Relaxed point defects in Bi2Te3 (R-3m)

Each is one defect in a periodic cell, named by the atoms that it adds and removes. Nearby atoms may have rearranged, and its site needn't be the most stable one. Unless it was free, the lattice is the bulk crystal's, which may come from another functional.

One Bi vacancy (Bi23Te36, net moment 1 μB), relaxed in r2SCAN:
59
Lattice="13.252 0 0 2.2087 8.9262 10.8135 -19.8781 -6.3759 10.8135" pbc="T T T"
Te 8.865 -0.016 0.039
Te 4.441 -0.008 0.084
Te 6.69 1.246 3.767
Te 11.066 1.242 3.776
Te 2.259 1.274 3.78
Te -11.026 -3.855 7.099
Te -6.594 -3.86 7.086
Te -2.18 -3.873 7.096
Te -4.392 -0.052 7.078
Te 0.031 -0.04 7.081
Te 4.441 -0.02 7.091
Te 2.23 3.814 7.08
Te 6.61 3.799 7.079
Te 11.091 3.807 7.06
Bi -4.234 2.513 8.743
Bi 6.686 6.293 8.696
Bi -8.807 -5.11 8.796
Bi -4.376 -5.127 8.803
Bi -6.594 -1.331 8.768
Bi -2.156 -1.304 8.802
Bi 2.24 -1.298 8.791
Bi 0.035 2.525 8.776
Bi 4.383 2.518 8.807
Bi 2.228 6.37 8.805
Bi 11.057 6.445 8.827
Bi -13.221 -5.048 8.868
Te -13.221 -2.576 10.827
Te -8.804 -2.588 10.83
Te -2.229 1.268 10.759
Te 0.016 5.056 10.84
Te 8.83 5.061 10.842
Te -4.385 -2.571 10.85
Te -6.647 1.234 10.915
Te 2.212 1.229 10.85
Te 4.408 5.076 10.879
Te 2.235 8.894 10.853
Bi -8.649 0.055 12.73
Bi -15.372 -3.907 12.814
Bi -2.185 3.77 12.842
Bi 2.285 3.787 12.808
Bi -6.583 -3.844 12.897
Bi -4.297 -0.019 12.884
Bi -6.58 3.854 12.941
Bi 0.041 7.607 12.901
Bi 4.429 7.639 12.927
Bi 8.894 7.605 12.9
Bi -10.988 -3.789 12.992
Te -13.146 -0.044 13.406
Te -6.552 -1.277 14.559
Te -8.799 2.506 14.562
Te -4.382 2.533 14.591
Te -0.002 2.467 14.644
Te -2.159 6.297 14.587
Te 2.223 6.314 14.596
Te 6.664 6.378 14.628
Te -15.351 -1.247 14.665
Te -11.028 1.236 17.901
Te -15.465 1.263 17.916
Te -6.619 1.26 17.908
